Relaxed surfaces of Ca3V2O7 (Cmc21)

Miller indices refer to the conventional cell with roughly a = 19.3 Å, b = 5.4 Å, c = 5.3 Å. A slab's termination, or an adsorbate's site, needn't be the most stable one. Unless it was free, the lattice is the bulk crystal's, which may come from another functional.

A (100) slab with H added as an adsorbate (Ca12HO28V8, net moment 1 μB), relaxed in r2SCAN+U with the first 20 atoms held:
49
Lattice="7.6421 0 0 0.0088 7.6719 0 0 0 22.4621" pbc="T T F"
O 6.923 0.718 6.295
O 2.603 1.151 6.296
O 3.085 4.537 6.296
O 6.407 5.026 6.289
Ca 4.557 6.404 6.548
Ca 0.781 2.555 6.554
Ca 4.443 2.681 6.553
Ca 0.644 6.538 6.553
O 4.68 0.553 7.878
O 6.274 2.786 7.865
O 0.849 4.39 7.869
O 2.46 6.614 7.871
V 2.751 0.841 8.103
V 6.558 0.853 8.081
V 2.735 4.687 8.089
V 6.569 4.685 8.059
O 0.862 1.164 8.392
O 3.06 2.784 8.386
O 4.68 5.003 8.386
O 6.897 6.623 8.386
O 2.517 4.936 9.939
Ca 0.947 6.691 9.943
O 3.01 0.602 10.005
O 6.304 1.107 9.99
Ca 0.971 2.883 9.975
Ca 4.759 2.91 9.959
O 6.864 4.494 9.987
Ca 4.772 6.66 9.987
O 0.895 0.73 11.595
O 4.744 4.543 11.635
O 6.5 6.667 11.645
O 2.646 2.826 11.715
V 6.674 0.965 11.825
V 2.822 4.765 11.848
V 2.862 0.918 11.933
V 6.687 4.761 11.898
O 4.733 1.13 12.097
O 6.88 2.84 12.053
O 0.922 4.934 12.167
O 3.064 6.618 12.199
Ca 1.047 2.781 13.45
Ca 4.849 3.003 13.403
Ca 5.026 6.813 13.409
Ca 0.905 6.89 13.376
O 6.817 0.72 13.696
O 2.48 0.988 13.718
O 6.304 4.902 13.709
O 2.934 4.223 14.051
H 2.974 4.86 14.768

A (100) slab with H added as an adsorbate (Ca12HO28V8, net moment 1 μB), relaxed in r2SCAN+U with the first 20 atoms held:
49
Lattice="7.6421 0 0 0.0088 7.6719 0 0 0 22.4621" pbc="T T F"
O 6.923 0.718 6.295
O 2.603 1.151 6.296
O 3.085 4.537 6.296
O 6.407 5.026 6.289
Ca 4.557 6.404 6.548
Ca 0.781 2.555 6.554
Ca 4.443 2.681 6.553
Ca 0.644 6.538 6.553
O 4.68 0.553 7.878
O 6.274 2.786 7.865
O 0.849 4.39 7.869
O 2.46 6.614 7.871
V 2.751 0.841 8.103
V 6.558 0.853 8.081
V 2.735 4.687 8.089
V 6.569 4.685 8.059
O 0.862 1.164 8.392
O 3.06 2.784 8.386
O 4.68 5.003 8.386
O 6.897 6.623 8.386
O 3.025 0.637 9.942
Ca 4.766 6.707 9.945
O 6.31 1.105 10.017
Ca 0.955 2.848 9.985
Ca 4.739 2.87 9.964
O 6.84 4.441 9.991
O 2.531 4.948 9.981
Ca 0.943 6.731 9.979
O 4.716 4.577 11.614
O 6.424 6.656 11.593
O 0.896 0.717 11.693
O 2.614 2.826 11.68
V 2.844 0.916 11.847
V 6.685 4.786 11.826
V 6.644 0.952 11.934
V 2.832 4.794 11.9
O 6.881 2.821 12.091
O 0.907 5 12.057
O 3.014 6.698 12.132
O 4.693 1.155 12.249
Ca 1.068 2.965 13.411
Ca 4.826 3.12 13.381
Ca 4.949 6.665 13.369
Ca 0.908 6.813 13.431
O 6.748 0.534 13.704
O 2.95 4.487 13.722
O 6.398 4.885 13.672
O 2.3 1.045 14.063
H 2.944 1.069 14.775

A (100) slab with H added as an adsorbate (Ca12HO28V8, net moment 1 μB), relaxed in r2SCAN+U with the first 20 atoms held:
49
Lattice="7.6421 0 0 0.0088 7.6719 0 0 0 22.4621" pbc="T T F"
O 6.923 0.718 6.295
O 2.603 1.151 6.296
O 3.085 4.537 6.296
O 6.407 5.026 6.289
Ca 4.557 6.404 6.548
Ca 0.781 2.555 6.554
Ca 4.443 2.681 6.553
Ca 0.644 6.538 6.553
O 4.68 0.553 7.878
O 6.274 2.786 7.865
O 0.849 4.39 7.869
O 2.46 6.614 7.871
V 2.751 0.841 8.103
V 6.558 0.853 8.081
V 2.735 4.687 8.089
V 6.569 4.685 8.059
O 0.862 1.164 8.392
O 3.06 2.784 8.386
O 4.68 5.003 8.386
O 6.897 6.623 8.386
O 6.274 1.049 9.947
Ca 4.879 6.736 9.941
O 2.985 0.536 9.994
Ca 1.028 2.919 9.994
Ca 4.82 2.958 9.961
O 6.831 4.417 9.961
O 2.462 4.94 10.009
Ca 0.953 6.787 9.986
O 3.065 2.818 11.615
O 4.699 4.998 11.579
O 6.81 6.623 11.64
O 0.946 1.171 11.673
V 2.77 0.87 11.822
V 6.573 4.669 11.827
V 6.552 0.881 11.891
V 2.735 4.717 11.928
O 6.306 2.775 12.041
O 0.842 4.416 12.105
O 4.551 0.66 12.21
O 2.449 6.69 12.237
Ca 4.708 6.402 13.406
Ca 0.594 2.611 13.51
Ca 4.537 2.825 13.451
Ca 0.511 6.474 13.465
O 3.11 4.624 13.683
O 6.388 4.853 13.733
O 6.885 0.693 13.8
O 2.596 1.477 14.002
H 2.573 0.758 14.636

A (100) slab with H added as an adsorbate (Ca12HO28V8, net moment 1 μB), relaxed in r2SCAN+U with the first 20 atoms held:
49
Lattice="7.6421 0 0 0.0088 7.6719 0 0 0 22.4621" pbc="T T F"
O 6.923 0.718 6.295
O 2.603 1.151 6.296
O 3.085 4.537 6.296
O 6.407 5.026 6.289
Ca 4.557 6.404 6.548
Ca 0.781 2.555 6.554
Ca 4.443 2.681 6.553
Ca 0.644 6.538 6.553
O 4.68 0.553 7.878
O 6.274 2.786 7.865
O 0.849 4.39 7.869
O 2.46 6.614 7.871
V 2.751 0.841 8.103
V 6.558 0.853 8.081
V 2.735 4.687 8.089
V 6.569 4.685 8.059
O 0.862 1.164 8.392
O 3.06 2.784 8.386
O 4.68 5.003 8.386
O 6.897 6.623 8.386
O 2.992 0.573 9.941
O 6.265 1.049 10.001
Ca 1.038 2.897 9.98
Ca 4.784 2.934 9.979
O 6.809 4.393 9.99
O 2.465 4.924 10.004
Ca 4.847 6.747 9.957
Ca 0.984 6.839 9.986
O 0.855 1.173 11.598
O 4.679 4.979 11.574
O 6.838 6.611 11.612
O 3.025 2.802 11.679
V 6.574 4.665 11.819
V 2.786 0.866 11.851
V 6.567 0.866 11.907
V 2.737 4.719 11.907
O 6.297 2.772 12.085
O 0.845 4.429 12.097
O 4.677 0.629 12.192
O 2.478 6.681 12.199
Ca 0.728 2.608 13.413
Ca 0.57 6.424 13.423
Ca 4.66 6.384 13.391
Ca 4.521 2.841 13.459
O 6.969 0.686 13.701
O 3.077 4.626 13.711
O 6.387 4.898 13.691
O 2.654 1.411 14.051
H 2.593 0.749 14.743

A (100) slab with H added as an adsorbate (Ca12HO28V8, net moment 1 μB), relaxed in r2SCAN+U with the first 20 atoms held:
49
Lattice="7.6421 0 0 0.0088 7.6719 0 0 0 22.4621" pbc="T T F"
O 6.923 0.718 6.295
O 2.603 1.151 6.296
O 3.085 4.537 6.296
O 6.407 5.026 6.289
Ca 4.557 6.404 6.548
Ca 0.781 2.555 6.554
Ca 4.443 2.681 6.553
Ca 0.644 6.538 6.553
O 4.68 0.553 7.878
O 6.274 2.786 7.865
O 0.849 4.39 7.869
O 2.46 6.614 7.871
V 2.751 0.841 8.103
V 6.558 0.853 8.081
V 2.735 4.687 8.089
V 6.569 4.685 8.059
O 0.862 1.164 8.392
O 3.06 2.784 8.386
O 4.68 5.003 8.386
O 6.897 6.623 8.386
O 6.296 1.072 9.935
Ca 4.817 2.931 9.948
O 3.012 0.568 10.01
Ca 0.994 2.879 9.994
O 6.778 4.401 9.993
O 2.432 4.914 9.997
Ca 4.902 6.748 9.976
Ca 0.978 6.829 9.992
O 3.079 2.793 11.562
O 4.677 4.962 11.591
O 6.883 6.629 11.639
O 0.888 1.141 11.66
V 6.586 0.879 11.848
V 2.744 4.688 11.826
V 2.788 0.846 11.934
V 6.598 4.676 11.876
O 0.854 4.411 12.082
O 2.491 6.63 12.114
O 4.727 0.578 12.231
O 6.367 2.76 12.152
Ca 0.864 2.631 13.447
Ca 4.469 2.793 13.379
Ca 4.553 6.329 13.407
Ca 0.684 6.445 13.432
O 2.674 1.243 13.702
O 2.998 4.543 13.673
O 6.42 4.992 13.712
O 7.128 0.726 14.049
H 6.456 0.71 14.735
